Relaxed surfaces of ZrBi (Cmcm)

Miller indices refer to the conventional cell with roughly a = 3.9 Å, b = 10.8 Å, c = 14.3 Å. A slab's termination, or an adsorbate's site, needn't be the most stable one. Unless it was free, the lattice is the bulk crystal's, which may come from another functional.

A (041) slab (24 Bi and 24 Zr atoms), relaxed in r2SCAN:
48
Lattice="3.8833 0 0 1.9417 29.4254 0 0 0 28.0335" pbc="T T F"
Bi 1.942 27.283 7.398
Bi 1.942 23.107 8.468
Zr 3.883 29.257 8.455
Zr 3.883 25.525 8.939
Bi 1.942 17.564 9.541
Zr 1.942 20.472 9.708
Bi 3.883 1.447 10.032
Bi 1.942 13.272 10.097
Zr 1.942 27.909 10.566
Zr 3.883 15.47 10.892
Zr 3.883 22.776 10.992
Bi 1.942 9.06 11.174
Bi 1.942 25.12 11.332
Zr 3.883 11.526 11.646
Zr 3.883 18.84 11.754
Bi 1.942 3.548 12.353
Zr 1.942 6.428 12.418
Bi 1.942 21.056 12.609
Bi 3.883 28.48 12.737
Bi 1.942 16.786 12.938
Zr 1.942 13.877 13.18
Zr 3.883 1.341 13.364
Zr 3.883 8.726 13.701
Bi 1.942 11.09 14.026
Bi 3.883 24.329 14.007
Zr 1.942 26.694 14.332
Zr 3.883 4.653 14.67
Zr 3.883 21.543 14.853
Bi 3.883 18.634 15.095
Bi 1.942 6.94 15.297
Bi 3.883 14.363 15.425
Zr 3.883 28.991 15.616
Bi 1.942 2.446 15.68
Zr 1.942 16.58 16.279
Zr 1.942 23.893 16.388
Bi 3.883 10.299 16.702
Bi 3.883 26.36 16.86
Zr 1.942 12.643 17.042
Zr 1.942 19.95 17.142
Zr 3.883 7.51 17.467
Bi 3.883 22.147 17.936
Bi 3.883 4.547 18.002
Zr 3.883 14.948 18.325
Bi 3.883 17.856 18.493
Zr 1.942 9.894 19.095
Zr 1.942 6.163 19.579
Bi 3.883 12.312 19.566
Bi 3.883 8.137 20.636
